Relaxed crystal structures

Ba2Co4Ge3As (Amm2), relaxed in r2SCAN:
{"group": "Amm2", "cell": {"a": 5.708, "b": 5.771, "c": 12.31}, "sites": [["Ba", "2a", 0, 0, 0], ["Ba", "2b", 0.5, 0, 0.5016], ["Co", "8f", 0.2508, 0.247, 0.249], ["Ge", "2a", 0, 0, 0.3457], ["Ge", "2a", 0, 0, 0.6549], ["Ge", "2b", 0.5, 0, 0.8432], ["As", "2b", 0.5, 0, 0.153]]}

Co2FeGe (Fm-3m), relaxed in PBE:
{"group": "Fm-3m", "cell": {"a": 5.738}, "sites": [["Co", "8c", 0.25, 0.25, 0.25], ["Fe", "4a", 0, 0, 0], ["Ge", "4b", 0.5, 0.5, 0.5]]}

FeCoRhGe (F-43m), relaxed in r2SCAN:
{"group": "F-43m", "cell": {"a": 5.896}, "sites": [["Ge", "4a", 0, 0, 0], ["Fe", "4b", 0.5, 0.5, 0.5], ["Co", "4c", 0.25, 0.25, 0.25], ["Rh", "4d", 0.75, 0.75, 0.75]]}

MnCoIrGe (F-43m), relaxed in r2SCAN:
{"group": "F-43m", "cell": {"a": 5.924}, "sites": [["Ge", "4a", 0, 0, 0], ["Mn", "4b", 0.5, 0.5, 0.5], ["Co", "4c", 0.25, 0.25, 0.25], ["Ir", "4d", 0.75, 0.75, 0.75]]}

FeCoRuGe (F-43m), relaxed in r2SCAN:
{"group": "F-43m", "cell": {"a": 5.851}, "sites": [["Ge", "4a", 0, 0, 0], ["Fe", "4b", 0.5, 0.5, 0.5], ["Co", "4c", 0.25, 0.25, 0.25], ["Ru", "4d", 0.75, 0.75, 0.75]]}

FeCoOsGe (F-43m), relaxed in r2SCAN:
{"group": "F-43m", "cell": {"a": 5.885}, "sites": [["Ge", "4a", 0, 0, 0], ["Fe", "4b", 0.5, 0.5, 0.5], ["Co", "4c", 0.25, 0.25, 0.25], ["Os", "4d", 0.75, 0.75, 0.75]]}

MnCoIrGe (P4/nmm), relaxed in r2SCAN:
{"group": "P4/nmm", "origin": 2, "cell": {"a": 4.134, "c": 5.991}, "sites": [["Co", "2a", 0.75, 0.25, 0], ["Ir", "2b", 0.75, 0.25, 0.5], ["Mn", "2c", 0.25, 0.25, 0.2272], ["Ge", "2c", 0.25, 0.25, 0.7667]]}

MnCoIrGe (P42/mmc), relaxed in r2SCAN:
{"group": "P4_2/mmc", "cell": {"a": 4.218, "c": 5.849}, "sites": [["Mn", "2c", 0, 0.5, 0], ["Ge", "2d", 0, 0.5, 0.5], ["Co", "2e", 0, 0, 0.25], ["Ir", "2f", 0.5, 0.5, 0.25]]}
